Relaxed crystal structures

Ti2AlB2 (Cmmm), relaxed in r2SCAN:
{"group": "Cmmm", "cell": {"a": 3.041, "b": 11.283, "c": 3.301}, "sites": [["Ti", "4i", 0, 0.144, 0], ["Al", "2c", 0.5, 0, 0.5], ["B", "4j", 0, 0.2897, 0.5]]}

Ti6CN (P-31c), relaxed in r2SCAN:
{"group": "P-31c", "cell": {"a": 5.178, "c": 9.72}, "sites": [["Ti", "12i", 0.0103, 0.3317, 0.1235], ["C", "2c", "1/3", "2/3", 0.25], ["N", "2b", 0, 0, 0]]}

Ti3Ni4Ga2 (P-3m1), relaxed in r2SCAN:
{"group": "P-3m1", "cell": {"a": 4.129, "c": 7.825}, "sites": [["Ti", "1a", 0, 0, 0], ["Ti", "2d", "1/3", "2/3", 0.4193], ["Ni", "2c", 0, 0, 0.3377], ["Ni", "2d", "1/3", "2/3", 0.0911], ["Ga", "2d", "1/3", "2/3", 0.779]]}

Ti5Si3 (P63/mcm), no spin, relaxed in r2SCAN:
{"group": "P6_3/mcm", "cell": {"a": 7.444, "c": 5.112}, "sites": [["Ti", "4d", "1/3", "2/3", 0], ["Ti", "6g", 0.2507, 0, 0.25], ["Si", "6g", 0.6081, 0, 0.25]]}

Ti6CN (C2), relaxed in r2SCAN:
{"group": "C2", "cell": {"a": 5.269, "b": 8.982, "c": 5.148, "beta": 111.5}, "sites": [["Ti", "4c", 0.2557, 0.167, 0.2369], ["Ti", "4c", 0.2536, 0.8268, 0.2404], ["Ti", "4c", 0.2588, -0.0004, 0.7433], ["C", "2a", 0, 0.3329, 0], ["N", "2a", 0, 0.664, 0]]}
